Relaxed structures from a DFT study of B on Ga's site at the prismatic stacking fault on (11-20) in GaN (P63mc)

They can include metastable forms and reference structures, such as a clean host or a free molecule. Learned potentials proposed many of the starting structures, and made any amorphous part.

A guest at one site (BGa119N120), relaxed in r2SCAN:
240
Lattice="10.3685 0 0 0 11.0286 0 -2.5921 0 24.0629" pbc="T T T"
Ga -0.003 0.92 0.735
N 3.225 0.923 0.742
Ga 5.18 0.92 0.733
N 8.41 0.922 0.733
N 0.634 4.594 0.731
Ga 2.588 4.595 0.734
N 5.818 4.593 0.728
Ga 7.772 4.595 0.73
Ga -0.004 6.434 0.732
N 3.226 6.435 0.736
Ga 5.18 6.434 0.731
N 8.41 6.435 0.732
N 0.634 10.109 0.734
Ga 2.588 10.111 0.738
N 5.818 10.109 0.733
Ga 7.772 10.11 0.733
N 0.634 1.838 2.332
Ga 2.589 1.841 2.342
N 5.817 1.838 2.331
Ga 7.772 1.84 2.33
Ga -0.004 3.678 2.327
N 3.226 3.681 2.331
Ga 5.18 3.678 2.326
N 8.41 3.68 2.326
N 0.634 7.354 2.326
Ga 2.588 7.356 2.33
N 5.817 7.354 2.325
Ga 7.772 7.356 2.325
Ga -0.004 9.194 2.329
N 3.225 9.198 2.337
Ga 5.18 9.195 2.33
N 8.41 9.196 2.329
Ga -0.003 0.924 3.93
N 3.224 0.931 3.949
Ga 5.179 0.924 3.932
N 8.41 0.927 3.928
N 0.634 4.597 3.92
Ga 2.588 4.601 3.925
N 5.818 4.598 3.92
Ga 7.772 4.6 3.919
Ga -0.004 6.437 3.92
N 3.225 6.442 3.927
Ga 5.179 6.438 3.921
N 8.41 6.44 3.92
N 0.634 10.113 3.923
Ga 2.588 10.119 3.934
N 5.817 10.113 3.925
Ga 7.772 10.116 3.923
N 0.636 1.838 5.529
N 5.815 1.84 5.531
Ga 7.771 1.847 5.524
Ga -0.003 3.678 5.515
N 3.226 3.689 5.524
Ga 5.18 3.681 5.516
N 8.411 3.685 5.514
N 0.633 7.356 5.514
Ga 2.587 7.367 5.521
N 5.817 7.358 5.515
Ga 7.772 7.363 5.513
Ga -0.004 9.196 5.518
N 3.224 9.21 5.537
Ga 5.179 9.198 5.523
N 8.409 9.202 5.52
Ga 2.591 1.849 5.557
Ga -0.005 0.916 7.12
Ga 5.177 0.918 7.128
N 8.408 0.938 7.122
N 0.635 4.593 7.106
Ga 2.586 4.618 7.111
N 5.819 4.598 7.105
Ga 7.77 4.614 7.099
Ga -0.006 6.429 7.101
Ga 5.175 6.435 7.104
N 3.224 6.461 7.119
N 8.41 6.451 7.107
N 0.632 10.11 7.111
Ga 2.584 10.14 7.13
N 5.816 10.112 7.116
Ga 7.767 10.131 7.107
N 3.225 0.948 7.182
N 0.655 1.839 8.707
N 5.821 1.835 8.727
Ga 7.782 1.857 8.732
Ga -0.002 3.661 8.702
N 3.245 3.691 8.696
Ga 5.187 3.668 8.701
N 8.421 3.684 8.684
N 0.644 7.359 8.684
Ga 2.587 7.406 8.715
N 5.826 7.367 8.689
Ga 7.77 7.384 8.702
Ga -0.01 9.18 8.703
N 3.233 9.241 8.739
Ga 5.178 9.194 8.721
N 8.413 9.21 8.698
Ga 2.59 1.875 8.812
N 0.658 4.551 10.244
Ga 2.601 4.599 10.245
N 5.844 4.555 10.245
Ga 7.782 4.591 10.241
Ga 0.004 6.456 10.244
Ga 5.188 6.46 10.248
N 8.431 6.498 10.25
Ga 0.083 0.938 10.293
Ga 5.138 0.98 10.305
N 8.493 0.992 10.276
N 3.247 6.513 10.254
N 0.658 10.044 10.253
N 5.819 10.079 10.276
Ga 7.782 10.113 10.265
Ga 2.585 10.174 10.3
N 3.174 1.066 10.498
B 2.596 0.822 12.117
N 0.951 0.92 12.103
Ga 7.811 0.939 12.1
N 5.889 0.99 12.092
N 8.428 4.539 12.089
Ga 0.002 4.58 12.088
N 3.257 4.558 12.078
Ga 5.196 4.584 12.091
Ga 7.781 6.448 12.097
N 0.651 6.489 12.093
Ga 2.592 6.453 12.097
N 5.842 6.491 12.093
Ga 0.059 10.087 12.106
N 8.474 10.063 12.101
Ga 5.155 10.162 12.124
N 3.168 10.303 12.181
N 3.155 1.675 13.392
Ga 2.589 3.57 13.545
Ga 0.091 1.811 13.595
Ga 5.123 1.832 13.589
N 8.495 1.821 13.639
N 5.822 3.648 13.641
Ga 7.782 3.629 13.63
N 0.653 3.659 13.63
Ga -0.006 7.362 13.647
N 3.237 7.388 13.634
Ga 5.183 7.38 13.635
N 5.821 9.208 13.643
Ga 7.776 9.177 13.634
N 8.417 7.35 13.659
N 0.646 9.179 13.675
Ga 2.584 9.216 13.655
N 0.646 0.909 15.23
Ga 2.59 0.884 15.154
N 5.81 0.933 15.202
Ga 7.777 0.91 15.217
N 3.221 4.536 15.17
Ga -0.002 4.582 15.221
Ga 5.174 4.588 15.22
N 8.411 4.574 15.223
N 0.638 6.419 15.23
Ga 2.589 6.398 15.207
N 5.812 6.43 15.225
Ga 7.766 6.409 15.236
Ga -0.013 10.111 15.25
Ga 5.184 10.119 15.247
N 8.404 10.098 15.239
N 3.238 10.093 15.255
Ga -0.001 1.83 16.812
N 3.227 1.82 16.76
Ga 5.182 1.835 16.805
N 8.41 1.826 16.815
N 0.635 3.668 16.816
Ga 2.589 3.66 16.792
N 5.819 3.674 16.815
Ga 7.774 3.666 16.819
Ga -0.002 7.337 16.823
N 3.224 7.324 16.806
Ga 5.178 7.342 16.821
N 8.411 7.337 16.822
N 0.633 9.178 16.829
Ga 2.587 9.17 16.827
N 5.821 9.182 16.826
Ga 7.774 9.177 16.829
N 0.636 0.913 18.41
Ga 2.591 0.91 18.382
N 5.816 0.915 18.405
Ga 7.772 0.911 18.411
N -1.957 4.584 18.415
Ga -0.003 4.585 18.412
N 3.225 4.577 18.397
Ga 5.18 4.587 18.411
N 0.634 6.424 18.419
Ga 2.588 6.418 18.409
N 5.818 6.427 18.417
Ga 7.773 6.424 18.419
N -1.957 10.101 18.42
Ga -0.003 10.102 18.421
N 3.226 10.097 18.416
Ga 5.18 10.103 18.418
N -1.958 1.829 20.007
Ga -0.002 1.83 20.007
N 3.225 1.826 19.988
Ga 5.18 1.832 20.002
N 0.634 3.67 20.009
Ga 2.588 3.667 19.998
N 5.818 3.671 20.007
Ga 7.773 3.669 20.009
N -1.958 7.345 20.011
Ga -0.003 7.345 20.012
N 3.225 7.342 20.004
Ga 5.18 7.346 20.01
N 0.634 9.185 20.016
Ga 2.588 9.184 20.011
N 5.818 9.186 20.012
Ga 7.773 9.185 20.014
N 0.634 0.917 21.606
Ga 2.589 0.915 21.595
N 5.817 0.918 21.602
Ga 7.773 0.916 21.605
N -1.958 4.589 21.604
Ga -0.003 4.59 21.604
N 3.225 4.587 21.596
Ga 5.18 4.59 21.602
N 0.634 6.43 21.608
Ga 2.588 6.428 21.602
N 5.818 6.43 21.605
Ga 7.772 6.429 21.606
N -1.958 10.105 21.608
Ga -0.004 10.106 21.609
N 3.226 10.104 21.605
Ga 5.18 10.106 21.606
N -1.958 1.834 23.201
Ga -0.003 1.835 23.204
N 3.225 1.833 23.194
Ga 5.18 1.836 23.198
N 0.634 3.675 23.201
Ga 2.588 3.674 23.196
N 5.818 3.675 23.198
Ga 7.773 3.674 23.2
N -1.958 7.349 23.2
N 3.225 7.349 23.197
Ga -0.004 7.35 23.202
Ga 5.18 7.35 23.199
N 0.634 9.191 23.206
Ga 2.588 9.189 23.201
N 5.818 9.19 23.202
Ga 7.773 9.189 23.203

A guest at one site (BGa119N120), relaxed in r2SCAN:
240
Lattice="10.3685 0 0 0 11.0286 0 -2.5921 0 24.0629" pbc="T T T"
Ga -0.003 0.916 0.729
N 3.227 0.918 0.729
Ga 5.181 0.917 0.726
N 8.411 0.918 0.727
N 0.635 4.591 0.73
Ga 2.589 4.592 0.731
N 5.818 4.59 0.723
Ga 7.773 4.593 0.727
Ga -0.003 6.431 0.731
N 3.226 6.432 0.733
Ga 5.181 6.43 0.727
N 8.411 6.432 0.729
N 0.634 10.105 0.732
Ga 2.589 10.106 0.733
N 5.818 10.105 0.729
Ga 7.773 10.107 0.73
N 0.634 1.832 2.324
Ga 2.589 1.834 2.325
N 5.818 1.832 2.323
Ga 7.773 1.835 2.322
Ga -0.003 3.672 2.325
N 3.226 3.674 2.329
Ga 5.181 3.672 2.322
N 8.41 3.675 2.323
N 0.634 7.346 2.329
Ga 2.589 7.347 2.331
N 5.818 7.345 2.326
Ga 7.773 7.348 2.326
Ga -0.003 9.186 2.327
N 3.226 9.187 2.33
Ga 5.181 9.186 2.325
N 8.411 9.188 2.325
Ga -0.003 0.912 3.918
N 3.227 0.915 3.92
Ga 5.181 0.913 3.917
N 8.41 0.916 3.916
N 0.635 4.586 3.922
Ga 2.589 4.589 3.928
N 5.817 4.586 3.921
Ga 7.773 4.591 3.92
Ga -0.003 6.426 3.923
N 3.226 6.43 3.93
Ga 5.18 6.426 3.922
N 8.411 6.43 3.921
N 0.634 10.101 3.923
Ga 2.589 10.103 3.928
N 5.818 10.101 3.923
Ga 7.773 10.105 3.921
N 0.635 1.827 5.513
Ga 2.589 1.831 5.516
N 5.818 1.827 5.514
Ga 7.773 1.835 5.512
Ga -0.003 3.668 5.518
N 3.225 3.674 5.531
Ga 5.18 3.668 5.52
N 8.41 3.675 5.518
N 0.635 7.34 5.522
Ga 2.589 7.346 5.531
N 5.818 7.34 5.521
Ga 7.773 7.349 5.517
Ga -0.003 9.18 5.518
N 3.226 9.185 5.527
Ga 5.181 9.18 5.519
N 8.41 9.188 5.517
Ga -0.006 0.896 7.098
N 3.226 0.909 7.108
Ga 5.178 0.896 7.101
N 8.411 0.917 7.103
N 0.634 4.582 7.113
Ga 2.586 4.602 7.126
N 5.817 4.582 7.116
Ga 7.77 4.604 7.108
Ga -0.004 6.418 7.113
N 3.225 6.438 7.134
Ga 5.176 6.417 7.112
N 8.411 6.439 7.113
N 0.635 10.087 7.115
Ga 2.587 10.097 7.125
N 5.816 10.087 7.118
Ga 7.77 10.11 7.108
N 0.645 1.829 8.678
N 5.832 1.829 8.68
Ga 2.589 1.854 8.69
Ga 7.774 1.853 8.695
Ga -0.003 3.652 8.708
N 3.236 3.675 8.718
Ga 5.181 3.651 8.715
N 8.42 3.678 8.695
N 0.649 7.333 8.711
N 5.823 7.335 8.71
Ga 7.771 7.362 8.715
Ga 0.003 9.162 8.719
N 3.231 9.175 8.735
Ga 5.178 9.165 8.725
N 8.422 9.188 8.701
Ga 2.596 7.334 8.762
Ga 0 0.941 10.244
Ga 5.193 0.947 10.251
N 3.25 1.006 10.253
N 8.426 0.982 10.253
N 0.659 4.517 10.268
Ga 2.59 4.509 10.332
N 5.827 4.5 10.296
Ga 7.786 4.552 10.28
Ga -0.003 6.423 10.265
N 3.255 6.402 10.316
Ga 5.2 6.415 10.271
N 8.422 6.468 10.261
N 0.656 10.064 10.26
Ga 2.597 10.133 10.282
N 5.836 10.065 10.267
Ga 7.78 10.103 10.258
N 0.658 1.002 12.084
N 5.831 1.009 12.108
Ga 7.788 0.96 12.109
Ga 2.595 1.059 12.101
N 8.497 4.529 12.113
Ga 0.085 4.561 12.136
Ga 5.128 4.564 12.144
Ga 7.788 6.426 12.114
N 0.652 6.49 12.103
N 5.837 6.462 12.115
Ga 0.007 10.123 12.107
Ga 5.187 10.131 12.117
N 8.431 10.076 12.104
N 3.245 10.154 12.136
Ga 2.582 6.4 12.156
N 3.15 4.446 12.315
Ga 0.07 1.908 13.643
Ga 5.134 1.921 13.638
N 3.154 2.125 13.645
B 2.606 3.681 13.626
Ga 7.797 3.663 13.646
Ga -0.007 7.384 13.643
Ga 5.187 7.381 13.645
Ga 2.588 9.205 13.643
Ga 7.774 9.182 13.646
N 8.477 1.858 13.659
N 0.929 3.689 13.653
N 5.872 3.69 13.657
N 3.244 7.38 13.652
N 8.417 7.356 13.661
N 0.644 9.207 13.658
N 5.831 9.204 13.66
N 3.151 4.474 15.007
N 0.642 0.943 15.235
Ga 7.774 0.928 15.226
Ga 2.587 0.994 15.206
N 5.808 0.953 15.211
Ga 0.072 4.597 15.208
Ga 5.133 4.59 15.195
N 8.47 4.587 15.223
N 0.643 6.448 15.228
Ga 2.588 6.381 15.186
N 5.811 6.422 15.232
Ga 7.776 6.408 15.24
Ga -0.005 10.14 15.24
Ga 5.176 10.144 15.237
N 8.41 10.118 15.238
N 3.224 10.166 15.219
Ga 2.59 3.669 16.743
Ga -0.006 1.848 16.825
N 3.237 1.845 16.82
N 8.407 1.843 16.824
Ga 5.188 1.851 16.82
N 0.643 3.681 16.819
N 5.813 3.695 16.797
Ga 7.781 3.686 16.807
N 3.225 7.332 16.781
Ga 0 7.358 16.818
Ga 5.181 7.354 16.815
N 8.411 7.353 16.82
N 0.637 9.199 16.819
Ga 2.591 9.197 16.797
N 5.814 9.198 16.816
Ga 7.771 9.193 16.823
N 0.635 0.923 18.414
Ga 2.589 0.919 18.403
N 5.82 0.923 18.411
Ga 7.774 0.921 18.416
N -1.958 4.597 18.41
Ga -0.001 4.601 18.406
N 3.226 4.595 18.355
Ga 5.182 4.602 18.398
N 0.635 6.44 18.413
Ga 2.588 6.436 18.393
N 5.819 6.441 18.413
Ga 7.774 6.437 18.416
N -1.957 10.11 18.418
Ga -0.002 10.112 18.416
N 3.226 10.103 18.404
Ga 5.18 10.112 18.414
N -1.957 1.84 20.009
Ga -0.002 1.841 20.008
N 3.226 1.838 19.998
Ga 5.18 1.84 20.004
N 0.637 3.681 20
Ga 2.591 3.679 19.973
N 5.816 3.681 19.996
Ga 7.772 3.679 20.003
N 3.226 7.348 19.996
N -1.957 7.353 20.011
Ga -0.003 7.354 20.009
Ga 5.181 7.354 20.007
N 0.635 9.193 20.01
Ga 2.589 9.19 20.002
N 5.819 9.194 20.008
Ga 7.773 9.192 20.011
N 0.635 0.921 21.602
Ga 2.589 0.921 21.596
N 5.819 0.922 21.599
Ga 7.773 0.92 21.603
N -1.957 4.593 21.6
Ga -0.002 4.595 21.599
N 3.225 4.591 21.581
Ga 5.18 4.595 21.595
N 0.635 6.435 21.603
Ga 2.589 6.432 21.594
N 5.818 6.435 21.601
Ga 7.773 6.433 21.603
N -1.957 10.109 21.606
Ga -0.003 10.11 21.604
N 3.226 10.108 21.598
Ga 5.181 10.11 21.602
N -1.958 1.836 23.198
Ga -0.003 1.837 23.198
N 3.227 1.836 23.193
Ga 5.181 1.837 23.195
N 0.635 3.677 23.196
Ga 2.589 3.676 23.185
N 5.818 3.677 23.192
Ga 7.773 3.676 23.196
N -1.958 7.349 23.2
N 3.226 7.348 23.193
Ga -0.003 7.35 23.2
Ga 5.181 7.35 23.197
N 0.635 9.19 23.199
Ga 2.589 9.189 23.195
N 5.818 9.19 23.197
Ga 7.773 9.189 23.199

A guest at one site (BGa119N120), relaxed in r2SCAN:
240
Lattice="10.3685 0 0 0 11.0286 0 -2.5921 0 24.0629" pbc="T T T"
Ga -0.004 0.919 0.725
N 3.226 0.92 0.725
Ga 5.181 0.919 0.715
N 8.409 0.921 0.722
N 0.634 4.593 0.726
Ga 2.588 4.594 0.727
N 5.817 4.591 0.72
Ga 7.772 4.594 0.724
Ga -0.004 6.433 0.728
N 3.226 6.434 0.728
Ga 5.18 6.432 0.723
N 8.41 6.434 0.726
N 0.634 10.108 0.727
Ga 2.588 10.109 0.728
N 5.818 10.108 0.723
Ga 7.772 10.109 0.725
N 0.634 1.836 2.321
Ga 2.589 1.838 2.322
N 5.817 1.835 2.314
Ga 7.772 1.838 2.318
Ga -0.004 3.676 2.321
N 3.226 3.678 2.323
Ga 5.18 3.676 2.317
N 8.41 3.678 2.32
N 0.634 7.351 2.323
Ga 2.588 7.352 2.324
N 5.818 7.35 2.32
Ga 7.772 7.352 2.321
Ga -0.004 9.19 2.322
N 3.226 9.192 2.324
Ga 5.18 9.191 2.319
N 8.41 9.192 2.321
Ga -0.004 0.919 3.916
N 3.226 0.923 3.92
Ga 5.18 0.919 3.913
N 8.41 0.923 3.915
N 0.634 4.593 3.916
Ga 2.588 4.596 3.918
N 5.818 4.592 3.914
Ga 7.772 4.596 3.915
Ga -0.004 6.433 3.917
N 3.226 6.436 3.92
Ga 5.18 6.433 3.916
N 8.41 6.436 3.916
N 0.634 10.108 3.917
Ga 2.588 10.111 3.919
N 5.818 10.108 3.915
Ga 7.772 10.111 3.915
N 0.634 1.834 5.514
Ga 2.589 1.841 5.519
N 5.817 1.834 5.512
Ga 7.772 1.841 5.511
Ga -0.003 3.674 5.512
N 3.226 3.682 5.516
Ga 5.18 3.675 5.511
N 8.41 3.681 5.511
N 0.634 7.349 5.514
N 5.818 7.349 5.513
Ga 2.589 7.356 5.517
Ga 7.773 7.356 5.511
Ga -0.004 9.189 5.512
N 3.226 9.196 5.517
Ga 5.18 9.189 5.512
N 8.41 9.196 5.512
Ga -0.006 0.908 7.103
N 3.225 0.929 7.12
Ga 5.177 0.909 7.105
N 8.41 0.929 7.107
N 0.634 4.588 7.106
Ga 2.586 4.609 7.107
N 5.818 4.589 7.105
Ga 7.77 4.609 7.1
Ga -0.006 6.424 7.103
N 3.225 6.446 7.116
Ga 5.177 6.425 7.104
N 8.41 6.445 7.107
N 0.634 10.101 7.106
Ga 2.586 10.12 7.108
N 5.817 10.101 7.107
Ga 7.77 10.122 7.101
N 0.646 1.834 8.692
N 5.827 1.834 8.695
Ga 2.591 1.859 8.725
Ga 7.773 1.859 8.707
Ga -0.002 3.659 8.704
N 3.237 3.685 8.696
Ga 5.181 3.66 8.704
N 8.421 3.683 8.687
N 0.646 7.347 8.695
N 5.826 7.349 8.696
Ga 2.591 7.37 8.722
Ga 7.773 7.373 8.708
Ga -0.002 9.173 8.706
N 3.235 9.201 8.704
Ga 5.181 9.177 8.71
N 8.421 9.199 8.692
Ga 0.008 0.942 10.262
Ga 5.183 0.948 10.269
N 3.24 1.001 10.305
N 8.431 0.986 10.266
N 0.653 4.535 10.261
N 5.838 4.537 10.26
Ga 2.596 4.569 10.272
Ga 7.781 4.58 10.254
Ga 0.005 6.444 10.258
Ga 5.188 6.443 10.26
N 3.245 6.477 10.279
N 8.43 6.489 10.261
N 0.652 10.059 10.258
Ga 2.595 10.116 10.264
N 5.839 10.067 10.26
Ga 7.781 10.106 10.253
Ga 7.784 0.942 12.121
N 0.665 0.968 12.108
N 5.825 0.988 12.124
N 3.243 4.496 12.129
N 8.428 4.535 12.105
Ga 0.005 4.572 12.11
Ga 5.188 4.565 12.111
Ga 2.597 6.446 12.131
Ga 7.777 6.446 12.11
N 0.655 6.483 12.108
N 5.832 6.483 12.111
Ga -0.003 10.096 12.104
N 3.259 10.051 12.105
Ga 5.198 10.099 12.109
N 8.423 10.058 12.103
Ga 2.6 0.904 12.191
Ga 0.072 1.839 13.684
Ga 5.135 1.831 13.698
N 8.479 1.825 13.679
Ga 2.592 3.6 13.697
Ga 7.779 3.637 13.653
N 0.653 3.679 13.672
N 5.822 3.652 13.67
Ga -0.003 7.378 13.652
N 3.234 7.395 13.684
Ga 5.181 7.383 13.657
N 8.419 7.357 13.666
N 0.65 9.199 13.661
Ga 2.587 9.24 13.68
N 5.82 9.212 13.688
Ga 7.779 9.186 13.667
N 3.157 1.707 13.9
N 0.916 0.924 15.245
N 5.865 0.925 15.242
Ga 7.796 0.907 15.247
Ga -0.01 4.609 15.247
N 3.236 4.6 15.239
Ga 5.184 4.606 15.246
N 8.406 4.587 15.242
N 0.632 6.442 15.244
Ga 2.583 6.432 15.247
N 5.821 6.44 15.243
Ga 7.77 6.422 15.248
N 8.47 10.121 15.243
Ga 0.071 10.159 15.248
Ga 5.127 10.177 15.248
N 3.142 10.372 15.245
B 2.591 0.913 15.25
N 3.144 1.704 16.6
Ga 0.073 1.822 16.799
Ga 5.133 1.814 16.783
N 8.471 1.827 16.814
Ga 2.588 3.617 16.774
N 5.81 3.649 16.823
N 0.642 3.676 16.822
Ga 7.778 3.652 16.826
Ga -0.003 7.365 16.829
N 3.225 7.402 16.806
Ga 5.18 7.37 16.822
N 8.409 7.359 16.828
N 0.641 9.199 16.833
N 5.81 9.212 16.806
Ga 7.778 9.202 16.816
Ga 2.587 9.261 16.805
Ga 2.587 0.902 18.341
N 0.641 0.914 18.416
N 5.811 0.929 18.391
Ga 7.779 0.924 18.4
N -1.959 4.591 18.412
Ga -0.002 4.592 18.411
N 3.223 4.567 18.374
Ga 5.179 4.587 18.406
N 0.637 6.432 18.414
Ga 2.591 6.431 18.389
N 5.813 6.432 18.409
Ga 7.77 6.431 18.415
N -1.963 10.11 18.419
Ga -0.008 10.11 18.422
N 3.237 10.108 18.42
Ga 5.187 10.113 18.416
N 3.225 1.833 19.948
N -1.959 1.836 20.001
Ga -0.003 1.837 20
Ga 5.18 1.839 19.991
N 0.634 3.676 20.006
Ga 2.587 3.673 19.986
N 5.818 3.678 20.004
Ga 7.772 3.676 20.007
N -1.958 7.348 20.008
Ga -0.003 7.348 20.008
N 3.225 7.34 19.995
Ga 5.179 7.348 20.005
N 0.634 9.187 20.01
Ga 2.588 9.184 20
N 5.82 9.188 20.006
Ga 7.773 9.187 20.01
N 0.636 0.92 21.594
Ga 2.59 0.918 21.567
N 5.815 0.92 21.589
Ga 7.771 0.918 21.596
N -1.958 4.593 21.602
Ga -0.004 4.593 21.6
N 3.225 4.587 21.587
Ga 5.18 4.593 21.598
N 0.634 6.432 21.603
Ga 2.588 6.428 21.594
N 5.818 6.433 21.6
Ga 7.772 6.432 21.603
N -1.958 10.108 21.602
Ga -0.003 10.109 21.602
N 3.226 10.106 21.593
Ga 5.179 10.108 21.598
N -1.958 1.835 23.192
Ga -0.003 1.836 23.191
N 3.224 1.833 23.173
Ga 5.179 1.836 23.187
N 0.634 3.676 23.195
Ga 2.588 3.673 23.186
N 5.818 3.676 23.193
Ga 7.772 3.675 23.195
N 3.225 7.349 23.189
N -1.958 7.351 23.196
Ga -0.004 7.351 23.196
Ga 5.18 7.351 23.194
N 0.634 9.191 23.196
Ga 2.588 9.191 23.19
N 5.818 9.191 23.193
Ga 7.772 9.19 23.196

A guest at one site (BGa119N120), relaxed in r2SCAN:
240
Lattice="10.3685 0 0 0 11.0286 0 -2.5921 0 24.0629" pbc="T T T"
Ga -0.004 0.918 0.725
N 3.226 0.919 0.725
Ga 5.181 0.919 0.719
N 8.41 0.92 0.722
N 0.634 4.592 0.722
Ga 2.59 4.593 0.721
N 5.817 4.589 0.703
Ga 7.772 4.593 0.716
Ga -0.004 6.431 0.724
N 3.226 6.433 0.724
Ga 5.18 6.43 0.715
N 8.41 6.433 0.722
N 0.634 10.108 0.726
Ga 2.589 10.108 0.725
N 5.818 10.106 0.719
Ga 7.772 10.108 0.723
N 0.634 1.835 2.32
Ga 2.589 1.837 2.32
N 5.818 1.835 2.315
Ga 7.772 1.837 2.317
Ga -0.004 3.675 2.317
N 3.226 3.677 2.318
Ga 5.181 3.675 2.307
N 8.409 3.677 2.314
N 0.634 7.348 2.32
Ga 2.589 7.35 2.319
N 5.818 7.347 2.313
Ga 7.772 7.35 2.317
Ga -0.004 9.188 2.319
N 3.226 9.19 2.32
Ga 5.18 9.188 2.315
N 8.41 9.19 2.318
Ga -0.004 0.916 3.913
N 3.226 0.919 3.915
Ga 5.18 0.916 3.911
N 8.41 0.92 3.912
N 0.634 4.59 3.914
Ga 2.589 4.593 3.915
N 5.817 4.589 3.907
Ga 7.772 4.594 3.911
Ga -0.004 6.43 3.914
N 3.226 6.433 3.915
Ga 5.18 6.429 3.91
N 8.41 6.433 3.912
N 0.634 10.105 3.914
Ga 2.589 10.108 3.915
N 5.818 10.104 3.911
Ga 7.772 10.108 3.912
N 0.634 1.831 5.51
Ga 2.589 1.838 5.511
N 5.818 1.831 5.508
Ga 7.773 1.838 5.507
Ga -0.003 3.671 5.51
N 3.226 3.678 5.515
Ga 5.181 3.671 5.507
N 8.41 3.678 5.509
N 0.634 7.345 5.511
N 5.818 7.344 5.508
Ga 2.589 7.351 5.512
Ga 7.773 7.352 5.508
Ga -0.003 9.185 5.509
N 3.226 9.191 5.512
Ga 5.181 9.185 5.507
N 8.41 9.192 5.508
Ga -0.006 0.905 7.099
N 3.226 0.925 7.107
Ga 5.178 0.906 7.098
N 8.41 0.926 7.102
N 0.634 4.582 7.107
Ga 2.586 4.602 7.109
N 5.817 4.582 7.106
Ga 7.77 4.603 7.1
Ga -0.006 6.418 7.1
N 3.226 6.438 7.108
Ga 5.178 6.418 7.098
N 8.41 6.439 7.102
N 0.634 10.097 7.104
Ga 2.586 10.116 7.102
N 5.818 10.097 7.103
Ga 7.77 10.118 7.098
N 0.645 1.83 8.688
N 5.828 1.831 8.688
Ga 2.59 1.853 8.708
Ga 7.774 1.854 8.702
Ga -0.001 3.656 8.709
N 3.235 3.681 8.708
Ga 5.18 3.657 8.71
N 8.421 3.681 8.692
N 0.645 7.341 8.69
N 5.828 7.342 8.689
Ga 2.591 7.361 8.711
Ga 7.774 7.366 8.702
Ga -0.002 9.167 8.702
N 3.236 9.188 8.692
Ga 5.182 9.168 8.703
N 8.421 9.192 8.686
Ga 0.004 0.928 10.252
Ga 5.189 0.929 10.253
N 3.246 0.967 10.262
N 8.43 0.972 10.255
N 0.655 4.534 10.268
N 5.833 4.535 10.27
Ga 2.598 4.575 10.287
Ga 7.778 4.578 10.26
Ga 0.005 6.444 10.256
Ga 5.188 6.446 10.258
N 3.244 6.482 10.274
N 8.43 6.486 10.257
N 0.654 10.048 10.257
N 5.838 10.049 10.258
Ga 2.596 10.087 10.259
Ga 7.781 10.091 10.252
Ga 2.595 0.93 12.113
Ga 7.781 0.933 12.105
N 0.653 0.973 12.101
N 5.839 0.974 12.103
N 8.428 4.543 12.111
Ga 0.005 4.585 12.118
Ga 5.188 4.592 12.128
N 0.651 6.495 12.106
Ga 2.593 6.455 12.131
N 5.839 6.499 12.106
Ga 7.782 6.453 12.108
N 3.244 10.042 12.113
Ga 0.006 10.091 12.108
Ga 5.187 10.091 12.109
N 8.43 10.051 12.103
N 3.244 4.556 12.168
Ga -0.006 1.86 13.65
N 3.248 1.84 13.664
N 8.417 1.838 13.667
Ga 5.189 1.863 13.653
N 0.653 3.679 13.671
Ga 2.592 3.652 13.731
N 5.822 3.694 13.696
Ga 7.78 3.668 13.673
N 3.234 7.329 13.715
N 8.42 7.349 13.676
Ga -0.001 7.371 13.663
Ga 5.181 7.367 13.667
N 0.647 9.197 13.676
Ga 2.593 9.178 13.684
N 5.824 9.197 13.679
Ga 7.772 9.175 13.659
N 0.642 0.938 15.243
N 8.41 10.116 15.249
Ga 7.776 0.926 15.266
Ga 2.586 0.989 15.276
N 5.81 0.95 15.268
Ga 0.07 4.592 15.284
Ga 5.13 4.583 15.3
N 8.471 4.583 15.262
N 0.642 6.443 15.254
Ga 2.585 6.372 15.307
N 5.81 6.415 15.253
Ga 7.776 6.404 15.256
Ga -0.005 10.136 15.254
Ga 5.178 10.141 15.26
N 3.225 10.161 15.269
N 3.144 4.463 15.48
Ga 0.073 1.884 16.834
Ga 5.133 1.901 16.834
N 8.47 1.858 16.834
N 3.145 2.11 16.833
N 0.914 3.683 16.833
B 2.594 3.682 16.833
N 5.866 3.682 16.834
Ga 7.799 3.677 16.835
Ga -0.008 7.362 16.835
N 3.236 7.369 16.834
Ga 5.187 7.358 16.835
N 8.406 7.352 16.834
N 0.633 9.199 16.834
Ga 2.587 9.205 16.834
N 5.821 9.196 16.833
Ga 7.774 9.192 16.835
N 3.144 4.468 18.191
N 0.642 0.93 18.425
N 5.811 0.941 18.399
Ga 7.778 0.935 18.408
Ga 2.588 0.996 18.396
N -1.898 4.589 18.409
Ga 0.072 4.582 18.391
Ga 5.133 4.573 18.376
N 0.642 6.436 18.416
Ga 2.588 6.381 18.37
N 5.81 6.408 18.417
Ga 7.778 6.414 18.419
N -1.959 10.121 18.422
Ga -0.003 10.124 18.421
Ga 5.18 10.129 18.415
N 3.225 10.164 18.401
Ga 2.588 3.664 19.931
N -1.962 1.842 20.011
Ga -0.008 1.841 20.013
N 3.237 1.841 20.011
Ga 5.188 1.843 20.008
N 0.642 3.673 20.007
N 5.811 3.688 19.983
Ga 7.779 3.685 19.993
N 3.224 7.328 19.968
Ga 5.18 7.346 19.999
N -1.959 7.352 20.005
Ga -0.002 7.351 20.004
N 0.637 9.191 20.005
Ga 2.591 9.192 19.982
N 5.814 9.191 20.001
Ga 7.77 9.192 20.007
N 3.225 4.592 21.541
N 0.634 0.918 21.601
Ga 2.588 0.914 21.591
N 5.82 0.918 21.598
Ga 7.773 0.918 21.601
N -1.959 4.595 21.594
Ga -0.003 4.596 21.592
Ga 5.18 4.597 21.583
N 0.634 6.435 21.598
Ga 2.587 6.432 21.579
N 5.819 6.436 21.597
Ga 7.773 6.435 21.6
N -1.957 10.107 21.601
Ga -0.002 10.107 21.6
N 3.225 10.099 21.588
Ga 5.179 10.107 21.597
N -1.957 1.838 23.194
Ga -0.003 1.838 23.194
N 3.226 1.835 23.184
Ga 5.18 1.837 23.19
N 0.636 3.678 23.186
Ga 2.59 3.676 23.159
N 5.815 3.678 23.182
Ga 7.771 3.676 23.188
N 3.225 7.346 23.18
N -1.958 7.351 23.194
Ga -0.004 7.351 23.193
Ga 5.18 7.351 23.19
N 0.634 9.189 23.194
Ga 2.588 9.186 23.186
N 5.818 9.19 23.192
Ga 7.773 9.19 23.194
